Relaxed surfaces of NiTiAl6O12 (P-1)

Miller indices refer to the conventional cell with roughly a = 7.1 Å, b = 7.1 Å, c = 7.1 Å, alpha = 85.6°, beta = 85.6°, gamma = 85.6°. A slab's termination, or an adsorbate's site, needn't be the most stable one. Unless it was free, the lattice is the bulk crystal's, which may come from another functional.

A (001) slab (24 Al, 4 Ni, 48 O and 4 Ti atoms), relaxed in r2SCAN:
80
Lattice="7.0883 0 0 0.5123 7.081 0 0 0 27.525" pbc="T T F"
O 6.832 2.055 7.426
O 3.406 5.689 7.44
O 2.273 3.2 7.478
O 6.078 6.835 7.453
Ni 5.224 5.084 7.679
Ti 1.399 1.565 7.829
Al 1.865 4.928 7.926
Al 5.115 1.357 7.954
O 3.339 1.117 8.44
O 4.875 3.178 8.392
O 7.206 4.654 8.41
O 1.535 6.823 8.471
Al 3.455 6.507 9.144
Al 6.894 6.47 9.122
Al 3.239 2.99 9.156
Al 6.625 3.073 9.169
O 5.882 1.189 9.633
O 1.245 2.292 9.582
O 2.614 4.678 9.612
O 5.12 5.841 9.611
O 3.581 2.328 10.831
O 6.082 3.463 10.878
O 7.41 5.892 10.859
O 2.826 7.011 10.88
Al 1.819 1.699 11.262
Al 5.264 1.719 11.281
Al 2.035 5.193 11.262
Al 5.547 5.208 11.25
O 4.869 0.042 12.005
O 0.105 1.373 11.979
O 1.525 3.535 11.951
O 3.862 5.02 11.958
Al 6.95 3.245 12.663
Ni 3.441 3.258 12.723
Al 3.699 6.722 12.69
Ti 7.215 6.776 12.764
O 2.559 1.36 13.049
O 6.396 4.972 12.955
O 5.256 2.494 13.074
O 1.84 6.032 13.09
O 0.352 2.719 14.435
O 6.209 0.31 14.477
O 4.024 6.257 14.452
O 2.884 3.779 14.57
Ti 2.065 1.975 14.762
Al 5.581 2.029 14.835
Ni 5.839 5.493 14.802
Al 2.33 5.506 14.862
O 1.575 0.297 15.546
O 3.899 1.628 15.52
O 5.418 3.731 15.567
O 0.667 5.216 15.574
Al 4.016 7.032 16.244
Al 3.733 3.542 16.275
Al 7.245 3.557 16.263
Al 7.461 7.052 16.264
O 6.454 1.74 16.645
O 3.198 5.288 16.647
O 1.87 2.859 16.666
O 5.699 6.423 16.694
O 2.886 0.481 17.893
O 4.16 2.91 17.915
O 6.666 4.073 17.913
O 0.947 6.459 17.944
Al 5.825 2.244 18.382
Al 2.386 2.281 18.404
Al 2.655 5.678 18.356
Al 6.041 5.761 18.369
O 5.429 0.553 19.085
O 0.657 1.928 19.055
O 2.074 4.097 19.116
O 4.405 5.573 19.134
Al 3.653 0.313 19.571
Al 0.327 3.823 19.599
Ti 0.281 0.105 19.697
Ni 4.056 3.667 19.847
O 7.007 5.55 20.048
O 3.202 1.916 20.072
O 5.874 3.062 20.085
O 2.448 6.695 20.1

A (010) slab (24 Al, 4 Ni, 48 O and 4 Ti atoms), relaxed in r2SCAN:
80
Lattice="7.0883 0 0 -0.5598 7.1025 0 0 0 27.5039" pbc="T T F"
O 5.195 4.066 7.399
O 1.973 0.391 7.5
O 6.615 1.557 7.491
O 2.694 5.117 7.47
Ni 4.775 2.176 7.716
Al 1.173 1.983 7.881
Al 4.355 5.625 7.872
Al 1.02 5.82 7.903
O 0.764 3.865 8.324
O 6.282 6.043 8.334
O 4.583 0.224 8.413
O 2.901 2.467 8.415
Ti 6.097 4.013 9.044
Al 2.926 0.597 9.137
Al 6.342 0.581 9.118
Al 2.568 4.147 9.088
O 0.946 1.287 9.631
O 4.233 4.847 9.584
O 1.711 5.973 9.609
O 5.528 2.335 9.65
O 1.948 3.672 10.775
O 5.836 0.074 10.866
O 3.291 1.188 10.853
O 6.564 4.755 10.856
Al 4.963 1.833 11.333
Ti 1.468 1.945 11.325
Al 1.182 5.44 11.303
Al 4.683 5.431 11.281
O 4.642 3.55 11.928
O 2.983 5.783 11.95
O 0.701 7.072 12.033
O 6.821 2.182 12.054
Al 6.637 0.291 12.74
Ni 2.844 3.853 12.711
Al 6.331 3.91 12.682
Al 3.122 0.261 12.755
O 4.81 0.945 12.968
O 5.498 5.663 13.037
O 2.297 1.96 13.111
O 0.918 4.584 13.053
O 5.769 3.477 14.393
O 0.059 0.854 14.45
O 3.255 4.493 14.536
O 2.008 6.877 14.467
Al 4.944 5.177 14.749
Al 1.734 1.527 14.822
Ni 5.222 1.584 14.792
Al 1.429 5.146 14.764
O 1.244 3.256 15.45
O -0.284 5.468 15.47
O 3.424 1.888 15.576
O 4.523 6.757 15.553
Al 3.383 0.007 16.223
Ti 6.598 3.493 16.179
Al 3.102 3.605 16.171
Al 6.323 7.101 16.201
O 1.501 0.683 16.648
O 2.23 5.364 16.638
O 6.118 1.766 16.728
O 4.774 4.25 16.651
O 3.833 0.591 17.92
O 2.537 3.103 17.853
O 0.032 4.151 17.873
O 5.795 6.568 17.895
Al 5.497 1.291 18.416
Al 5.14 4.841 18.367
Al 1.724 4.857 18.386
Ti 1.969 1.425 18.46
O 5.164 2.971 19.089
O 3.482 5.214 19.091
O 0.213 1.573 19.18
O 1.223 6.497 19.17
Al -0.196 3.455 19.623
Al 6.485 6.72 19.6
Al 3.15 6.915 19.631
Ni 3.29 3.261 19.788
O 5.372 0.321 20.034
O 1.451 3.881 20.013
O 6.093 5.047 20.004
O 2.87 1.372 20.105

A (101) slab (24 Al, 4 Ni, 48 O and 4 Ti atoms), relaxed in r2SCAN:
80
Lattice="7.0995 0 0 0.084 9.6467 0 0 0 25.0817" pbc="T T F"
O 6.253 1.579 7.432
O 2.74 8.248 7.389
O 1.561 5.541 8.007
O 5.474 4.306 8.051
O 1.656 0.832 8.208
O 5.168 9.03 8.246
Al 6.917 0.263 8.335
Al 3.452 9.636 8.394
Ni 3.679 4.913 8.482
Al 5.521 2.577 8.584
Al 7.126 4.842 8.613
Ti 2.054 7.271 8.608
O 0.315 8.137 8.832
O 3.845 1.814 8.94
Al 2.039 2.318 9.056
Al 5.629 7.562 9.081
O 0.474 3.214 9.164
O 4.013 6.665 9.167
O 6.549 6.018 9.823
O 2.887 3.873 9.946
O 2.947 8.791 9.987
O 6.517 0.917 10.069
O 5.419 3.157 10.553
O 1.897 6.551 10.718
O 1.93 1.708 10.804
O 5.515 8.029 10.845
Al 3.775 2.452 10.934
Ti 0.065 2.457 11.024
Al 3.712 7.299 10.967
Al 0.25 7.259 11.111
Al 2.386 4.918 11.429
Ni 5.901 4.909 11.443
Al 2.344 0.019 11.519
Al 5.855 0.008 11.557
O 4.185 0.824 11.673
O 4.094 5.65 11.722
O 0.704 8.943 11.747
O 0.735 4.138 11.759
O 3.261 3.389 12.479
O 3.185 8.201 12.489
O 6.647 1.544 12.603
O 6.807 6.378 12.593
O 2.074 0.795 13.323
O 2.189 5.637 13.334
O 5.724 4.109 13.409
O 5.899 8.93 13.359
Al 4.054 4.924 13.525
Ni 4.008 0.023 13.639
Al 0.465 4.914 13.563
Al 0.424 0.015 13.653
Al 2.643 7.321 13.971
Ti 2.745 2.476 14.058
Al 6.133 2.481 14.148
Al 6.281 7.281 14.114
O 4.478 6.551 14.236
O 0.879 3.225 14.277
O 0.996 8.028 14.363
O 4.49 1.776 14.529
O 3.392 4.016 15.013
O 7.021 1.059 15.135
O 7.045 5.789 15.095
O 3.444 8.562 15.258
O 2.335 1.719 15.918
O 5.98 7.915 15.914
Al 0.77 2.615 16.025
Al 4.364 7.017 16.001
O 6.064 3.119 16.142
O 2.578 6.442 16.249
Al 2.784 0.091 16.469
Al 4.389 2.355 16.499
Ti 0.839 7.308 16.473
Ni 6.231 0.019 16.6
Al 2.991 4.67 16.746
Al 6.541 4.943 16.688
O 4.824 5.549 16.835
O 1.154 4.1 16.874
O 4.435 0.626 17.032
O 1.333 9.038 17.075
O 3.656 3.354 17.649
O 0.153 6.332 17.693

A (110) slab (24 Al, 4 Ni, 48 O and 4 Ti atoms), relaxed in r2SCAN:
80
Lattice="7.1245 0 0 -0.0365 9.6634 0 0 0 24.9957" pbc="T T F"
O 2.595 8.117 7.408
O 6.232 1.449 7.466
O 5.491 4.23 8.028
O 1.546 5.456 8.05
O 1.643 0.764 8.159
O 5.195 8.857 8.177
Al 6.979 0.134 8.318
Ti 3.335 9.429 8.264
Ni 3.658 4.835 8.434
Al 5.562 2.514 8.616
Al 0.028 4.731 8.597
Al 1.929 7.073 8.699
O 3.851 1.811 8.926
O 0.301 8.01 8.931
Al 5.617 7.38 9.044
Al 2.046 2.24 9.058
O 3.942 6.608 9.127
O 0.464 3.108 9.169
O 6.516 5.908 9.803
O 2.885 3.826 9.931
O 6.597 0.82 10.035
O 2.916 8.769 9.99
O 5.492 3.035 10.567
O 1.859 6.495 10.611
O 1.911 1.645 10.784
O 5.454 7.936 10.806
Al 3.795 2.465 10.9
Al 3.637 7.235 10.918
Al 0.153 2.428 10.966
Al 0.22 7.208 11.032
Al 2.327 4.827 11.375
Ni 5.891 4.829 11.386
Al 2.378 0.007 11.529
Ti 5.884 0.01 11.5
O 4.187 0.801 11.627
O 4.053 5.585 11.635
O 0.689 4.063 11.691
O 0.684 8.854 11.748
O 6.757 1.497 12.53
O 3.225 3.304 12.465
O 6.799 6.326 12.538
O 3.147 8.139 12.457
O 2.138 5.611 13.247
O 2.169 0.739 13.304
O 5.795 4.001 13.369
O 5.893 8.88 13.36
Al 0.48 4.794 13.467
Ti 4.098 4.792 13.495
Al 0.494 9.638 13.62
Ni 4.055 9.636 13.61
Al 2.705 2.374 14.029
Al 2.601 7.257 13.963
Al 6.187 2.336 14.095
Al 6.309 7.23 14.077
O 0.947 3.157 14.211
O 4.492 6.529 14.19
O 4.491 1.766 14.428
O 0.962 7.97 14.384
O 3.385 3.981 14.961
O 7.03 5.695 15.006
O 7.098 0.976 15.065
O 3.43 8.557 15.192
O 2.394 1.693 15.826
Al 0.812 2.562 15.937
O 6.004 7.857 15.868
Al 4.329 7.085 15.951
O 6.132 2.99 16.069
O 2.52 6.455 16.064
Al 0.892 7.393 16.296
Al 2.83 0.07 16.398
Al 4.42 2.287 16.379
Ni 6.288 9.63 16.561
Al 3.003 4.668 16.677
Ti 6.611 5.036 16.731
O 1.215 4.038 16.836
O 4.751 5.608 16.818
O 1.275 9.009 16.945
O 4.491 0.572 16.967
O 3.75 3.352 17.53
O 0.227 6.348 17.587

A (111) slab (36 Al, 6 Ni, 72 O and 6 Ti atoms), relaxed in r2SCAN:
120
Lattice="9.6284 0 0 -4.7978 8.3695 0 0 0 27.4062" pbc="T T F"
Ti -2.452 7.104 7.568
Ni 4.695 2.836 7.699
O 6.267 0.113 8.154
O 3.876 1.252 8.202
O 1.633 2.861 8.176
O 6.468 2.953 8.223
O -0.974 4.349 8.23
O 3.857 4.374 8.248
O 1.517 5.548 8.249
O 6.358 5.677 8.16
O -0.832 7.048 8.237
O 1.485 0.078 8.287
O 8.779 1.389 8.28
O 4.058 7.106 8.282
Al -0.056 2.908 8.394
Al 2.348 7.031 8.379
Al 7.114 1.483 8.959
Al 2.372 1.519 9.117
Al 4.728 5.641 9.116
Al -0.042 5.611 9.152
Al 4.776 0.119 9.31
Al 2.376 4.21 9.302
Al 7.117 4.241 9.326
Al 9.514 0.09 9.421
O 7.871 0.099 10.342
O 5.721 1.413 10.297
O 0.66 4.227 10.259
O -1.594 5.648 10.317
O 0.746 6.996 10.272
O 3.125 0.203 10.421
O 0.809 1.466 10.37
O 2.975 2.753 10.373
O 7.938 2.785 10.367
O 5.566 4.519 10.356
O 3.241 5.673 10.398
O 5.483 7.016 10.419
Ni 4.746 2.904 11.212
Ti -2.426 7.046 11.232
Al -0.05 2.884 11.313
Al 2.334 7.019 11.305
Ti 7.064 1.532 11.701
Al 2.374 1.539 11.761
Al 4.722 5.642 11.753
Ni -0.071 5.654 11.763
O 1.592 0.04 12.624
O -0.812 1.558 12.583
O 1.397 2.891 12.569
O -0.85 4.054 12.642
O -3.242 5.786 12.603
O 1.687 5.808 12.633
O 3.823 7.081 12.593
O 1.564 8.345 12.562
O 3.99 1.586 12.664
O 6.269 2.907 12.697
O 3.997 4.213 12.662
O -1.054 7.126 12.69
Al 2.328 4.273 13.414
Al 4.705 0.107 13.471
Al 9.573 0.075 13.477
Al -2.469 4.345 13.47
Al -0.054 2.897 13.934
Al 4.706 2.929 13.927
Al 2.322 7.029 13.935
Al -2.475 7.1 13.991
O 8.01 0.096 14.708
O 0.661 1.417 14.741
O 0.908 4.247 14.715
O 5.484 7.16 14.742
O 3.254 0.113 14.836
O 5.463 1.446 14.822
O -1.711 3.028 14.843
O 3.059 2.964 14.781
O 5.659 4.292 14.812
O -1.834 5.565 14.771
O 3.095 5.587 14.802
O 0.704 7.319 14.762
Al 2.278 1.465 15.644
Ni -0.076 5.72 15.641
Ti 7.216 1.472 15.703
Al 4.76 5.731 15.651
Al 4.701 0.119 16.092
Al -2.481 4.355 16.099
Ni 9.533 0.1 16.193
Ti 2.279 4.327 16.172
O 6.342 0.219 17.037
O 1.676 0.251 17.032
O 3.842 1.538 17.035
O 1.526 2.801 16.984
O 3.999 4.358 16.986
O 6.241 5.7 17.006
O 3.915 6.854 17.049
O 8.558 1.591 17.108
O 6.408 2.905 17.064
O -0.893 4.377 17.133
O 1.447 5.726 17.087
O -0.808 7.145 17.145
Al 4.765 2.914 17.983
Al -0.125 2.885 18.095
Al 2.365 7.133 18.078
Al -2.522 7.163 18.102
Al 2.279 1.485 18.288
Al 4.754 5.733 18.289
Al -0.105 5.763 18.253
Al 7.166 1.52 18.445
Al 4.708 0.096 19.014
Al 7.134 4.343 19.023
O 5.501 1.615 19.125
O 3.166 2.926 19.118
O 5.423 4.267 19.122
O 3.018 0.143 19.228
O 7.812 0.051 19.181
O 0.775 1.751 19.202
O 0.686 4.325 19.168
O 3.124 5.696 19.245
O -1.664 5.825 19.156
O -4.003 7 19.156
O 0.827 7.025 19.174
O -1.616 2.891 19.251
Ni -0.044 0.167 19.706
Ti 2.305 4.269 19.837

A (100) slab (24 Al, 4 Ni, 48 O and 4 Ti atoms), relaxed in r2SCAN:
80
Lattice="7.0995 0 0 0.5956 7.0996 0 0 0 27.5584" pbc="T T F"
O 6.826 5.247 7.324
O 2.983 1.67 7.391
O 5.468 2.866 7.471
O 2.212 6.486 7.466
Ti 1.402 4.836 7.811
Al 1.33 1.118 7.936
Al 4.631 1.302 7.908
Al 5.157 4.557 7.887
O 0.961 2.94 8.335
O 3.39 4.504 8.331
O 6.589 0.793 8.399
O 4.946 6.57 8.412
Al 6.403 2.639 9.163
Ni 2.873 2.73 9.181
Al 3.276 6.245 9.152
Al 6.645 6.297 9.24
O 5.939 4.43 9.517
O 1.989 0.791 9.625
O 4.666 1.936 9.646
O 1.225 5.49 9.582
O 6.91 2.083 10.911
O 3.511 5.663 10.883
O 6.203 6.791 10.938
O 2.268 3.185 11.049
Al 1.501 1.364 11.275
Al 4.978 1.367 11.319
Ni 5.3 4.924 11.307
Al 1.828 4.956 11.276
O 3.277 1.049 12.007
O 4.825 3.131 12.042
O 1.607 6.803 12.036
O 7.26 4.666 12.071
Al 3.132 2.891 12.718
Ti 6.687 3.002 12.694
Al 3.465 6.496 12.722
Al 6.973 6.511 12.69
O 5.827 1.124 13.109
O 1.289 2.212 13.136
O 2.652 4.698 13.105
O 5.153 5.84 13.152
O 3.564 2.292 14.407
O 7.429 5.92 14.423
O 2.891 7.008 14.45
O 6.066 3.435 14.454
Al 5.252 1.636 14.837
Al 5.586 5.241 14.841
Al 1.744 1.621 14.869
Ti 2.031 5.13 14.865
O 7.11 1.329 15.523
O 1.458 3.466 15.487
O 3.893 5.001 15.516
O 5.441 7.083 15.551
Al 3.739 6.765 16.24
Ni 3.418 3.208 16.252
Al 6.89 3.176 16.283
Al 7.217 6.768 16.284
O 6.45 4.947 16.509
O 2.514 1.341 16.621
O 1.808 6.049 16.648
O 5.207 2.469 16.675
O 6.133 0.241 17.934
O 4.052 6.196 17.913
O 0.393 2.642 17.977
O 2.779 3.702 18.041
Al 2.073 1.835 18.319
Al 5.442 1.887 18.406
Ni 5.844 5.402 18.378
Al 2.315 5.493 18.396
O 3.772 1.562 19.147
O 1.534 0.239 19.16
O 5.327 3.628 19.228
O 0.658 5.192 19.223
Al 7.388 7.014 19.623
Ti 7.316 3.296 19.747
Al 3.56 3.575 19.671
Al 4.087 6.83 19.651
O 6.505 1.646 20.093
O 3.25 5.266 20.088
O 1.892 2.885 20.235
O 5.734 6.462 20.168

A (011) slab (24 Al, 4 Ni, 48 O and 4 Ti atoms), relaxed in r2SCAN:
80
Lattice="7.0883 0 0 -0.0475 9.6282 0 0 0 25.3154" pbc="T T F"
O 1.934 8.126 7.365
O 2.104 3.552 7.526
O 0.487 5.743 7.994
O 4.821 8.843 8.145
O 0.856 0.776 8.192
O 4.798 3.993 8.242
Ni 2.815 9.534 8.371
Al 3.088 4.536 8.525
Al 1.491 2.378 8.617
Al 6.41 4.711 8.714
Ti 1.471 7.128 8.65
Al 6.446 9.517 8.651
O 3.367 6.302 8.872
Al 4.887 7.345 9.128
O 3.309 1.724 9.199
Al 4.965 2.461 9.166
O 6.907 3.08 9.195
O 6.792 7.909 9.339
O 5.809 1.004 9.897
O 2.358 3.875 10.119
O 5.789 5.711 10.07
O 2.296 8.558 10.098
O 1.303 1.55 10.886
O 4.815 3.137 10.885
O 1.31 6.405 10.88
O 4.723 7.81 10.851
Al 3.064 2.35 11.033
Al 6.715 7.18 11.094
Ti 6.764 2.337 11.166
Al 3.023 7.214 11.207
Al 1.797 4.817 11.615
Al 5.216 4.818 11.648
Al 1.733 9.513 11.551
Ni 5.208 9.588 11.56
O 0.06 4.058 11.781
O 3.549 5.557 11.804
O 3.454 0.745 11.892
O 0.048 8.836 11.86
O 2.506 3.264 12.597
O 6.107 6.251 12.605
O 6.167 1.502 12.719
O 2.519 8.143 12.711
O 5.219 4.022 13.425
O 1.525 0.708 13.536
O 1.49 5.559 13.457
O 5.076 8.838 13.512
Al 3.409 9.576 13.669
Al 6.829 9.577 13.701
Ni 3.418 4.806 13.756
Al 6.893 4.881 13.765
Al 5.602 7.18 14.109
Ti 1.909 2.429 14.151
Al 1.91 7.215 14.222
Al 5.609 2.416 14.283
O 3.858 1.629 14.432
O 0.281 3.216 14.43
O 0.227 7.99 14.437
O 3.902 6.584 14.465
O 6.315 0.892 15.197
O 6.33 5.836 15.218
O 2.837 8.684 15.246
O 2.864 3.763 15.42
O 1.833 6.485 15.977
O 1.766 1.686 16.121
O 5.364 3.042 16.118
Al 3.708 2.305 16.15
Al 3.739 7.05 16.188
O 5.258 8.093 16.445
Al 2.263 0.055 16.603
Al 0.094 2.389 16.699
Al 2.18 4.877 16.665
Ti 0.066 7.267 16.666
Al 5.585 0.231 16.792
Ni 5.811 4.86 16.945
O 3.875 0.774 17.075
O 0.728 3.99 17.125
O 3.805 5.551 17.171
O 1.049 8.652 17.322
O 6.569 1.215 17.791
O 6.691 6.269 17.952
